Relaxed surfaces of Zr2IrAu3 (Amm2)

Miller indices refer to the conventional cell with roughly a = 5.0 Å, b = 5.0 Å, c = 8.8 Å. A slab's termination, or an adsorbate's site, needn't be the most stable one. Unless it was free, the lattice is the bulk crystal's, which may come from another functional.

A (100) slab (6 Au, 2 Ir and 4 Zr atoms), relaxed in r2SCAN with the first 6 atoms held:
12
Lattice="4.9796 0 0 -2.4898 4.4115 0 0 0 22.4751" pbc="T T F"
Au 2.49 0.6 6.165
Zr 0 2.115 6.23
Ir 2.49 3.406 6.5
Au 0 0.685 8.742
Zr 2.49 2.194 8.742
Au 0 3.632 8.742
Au 2.49 0.595 11.228
Ir 2.49 3.402 11.245
Zr 0 2.141 11.268
Zr 2.49 2.29 13.622
Au 0 0.795 13.738
Au 0 3.722 13.795

A (100) slab with CO added as an adsorbate (6 Au, 1 C, 2 Ir, 1 O and 4 Zr atoms), relaxed in r2SCAN with the first 6 atoms held:
14
Lattice="4.9796 0 0 -2.4898 4.4115 0 0 0 22.4751" pbc="T T F"
Au 0 3.702 6.195
Au 0 0.781 6.258
Zr 2.49 2.275 6.366
Au 2.49 0.589 8.742
Zr 0 2.119 8.742
Ir 2.49 3.4 8.742
Au -0.002 0.683 11.243
Zr 2.486 2.188 11.168
Au 0.009 3.568 11.297
Au 2.434 0.757 13.601
Ir 2.338 3.665 13.669
Zr -0.028 2.166 13.907
C -1.819 3.302 15.251
O -0.937 2.811 15.924

A (100) slab with CO added as an adsorbate (6 Au, 1 C, 2 Ir, 1 O and 4 Zr atoms), relaxed in r2SCAN with the first 6 atoms held:
14
Lattice="4.9796 0 0 -2.4898 4.4115 0 0 0 22.4751" pbc="T T F"
Au 0 3.702 6.195
Au 0 0.781 6.258
Zr 2.49 2.275 6.366
Au 2.49 0.589 8.742
Zr 0 2.119 8.742
Ir 2.49 3.4 8.742
Zr 2.486 2.187 11.158
Au -0.004 0.686 11.277
Au -0.005 3.604 11.304
Au 2.477 0.821 13.673
Zr -0.011 2.239 13.797
Ir 2.478 3.724 13.765
C 2.476 3.77 15.605
O 2.475 3.762 16.764

A (100) slab (6 Au, 2 Ir and 4 Zr atoms), relaxed in r2SCAN with the first 6 atoms held:
12
Lattice="4.9796 0 0 -2.4898 4.4115 0 0 0 22.4751" pbc="T T F"
Au 0 3.702 6.195
Au 0 0.781 6.258
Zr 2.49 2.275 6.366
Au 2.49 0.589 8.742
Zr 0 2.119 8.742
Ir 2.49 3.4 8.742
Au 0.003 0.711 11.226
Zr 2.493 2.171 11.246
Au 0.003 3.61 11.283
Ir 2.495 3.408 13.469
Au 2.496 0.604 13.832
Zr 0.006 2.107 13.766
